Relaxed crystal structures

AgBe2InTe4 (I-4), relaxed in r2SCAN:
{"group": "I-4", "cell": {"a": 6.109, "c": 11.856}, "sites": [["Ag", "2a", 0, 0, 0], ["Be", "2b", 0, 0, 0.5], ["In", "2c", 0, 0.5, 0.25], ["Be", "2d", 0, 0.5, 0.75], ["Te", "8g", 0.2961, 0.2467, 0.1223]]}

AgMg2InTe4 (I-4), relaxed in r2SCAN:
{"group": "I-4", "cell": {"a": 6.459, "c": 13.014}, "sites": [["Ag", "2a", 0, 0, 0], ["Mg", "2b", 0, 0, 0.5], ["In", "2c", 0, 0.5, 0.25], ["Mg", "2d", 0, 0.5, 0.75], ["Te", "8g", 0.2512, 0.2501, 0.124]]}

AgMg2InTe4 (Pc), relaxed in r2SCAN:
{"group": "Pn", "cell": {"a": 9.121, "b": 7.939, "c": 7.511, "beta": 90}, "sites": [["Mg", "2a", 0.125, 0.829, 0], ["Mg", "2a", 0.3767, 0.3394, -0.0021], ["Ag", "2a", 0.1272, 0.1658, 0.5049], ["In", "2a", 0.3768, 0.6653, 0.4996], ["Te", "2a", 0.1258, 0.8329, 0.3737], ["Te", "2a", 0.3755, 0.3336, 0.3716], ["Te", "2a", 0.1277, 0.1628, 0.8778], ["Te", "2a", 0.3769, 0.6705, 0.8743]]}

Cs2AgInF6 (Fm-3m), relaxed in r2SCAN:
{"group": "Fm-3m", "cell": {"a": 9.055}, "sites": [["In", "4a", 0, 0, 0], ["Ag", "4b", 0.5, 0.5, 0.5], ["Cs", "8c", 0.25, 0.25, 0.25], ["F", "24e", 0.2303, 0, 0]]}

Ba2AgInTe4 (I-42m), relaxed in r2SCAN:
{"group": "I-42m", "cell": {"a": 8.309, "c": 7.825}, "sites": [["Ag", "2a", 0, 0, 0], ["In", "2b", 0, 0, 0.5], ["Ba", "4c", 0, 0.5, 0], ["Te", "8i", 0.1803, 0.1803, 0.26]]}

AgMg2InTe4 (Pmn21), relaxed in r2SCAN:
{"group": "Pmn2_1", "cell": {"a": 9.201, "b": 7.873, "c": 7.511}, "sites": [["Mg", "4b", 0.2511, 0.3316, 0], ["Ag", "2a", 0, 0.8382, 0.0022], ["In", "2a", 0, 0.1721, 0.4994], ["Te", "2a", 0, 0.8354, 0.3762], ["Te", "2a", 0, 0.1734, 0.8741], ["Te", "4b", 0.2518, 0.3336, 0.3737]]}

AgMg2InTe4 (P21/m), relaxed in r2SCAN:
{"group": "P2_1/m", "cell": {"a": 7.528, "b": 8.868, "c": 7.231, "beta": 92.08}, "sites": [["Mg", "2e", 0.0056, 0.25, -0.0019], ["Mg", "2b", 0.5, 0, 0], ["Ag", "2e", 0.8103, 0.25, 0.4392], ["In", "2e", 0.3249, 0.25, 0.5846], ["Te", "2e", 0.3375, 0.25, 0.2064], ["Te", "2e", 0.6598, 0.25, 0.7804], ["Te", "4f", 0.8389, -0.0103, 0.2304]]}
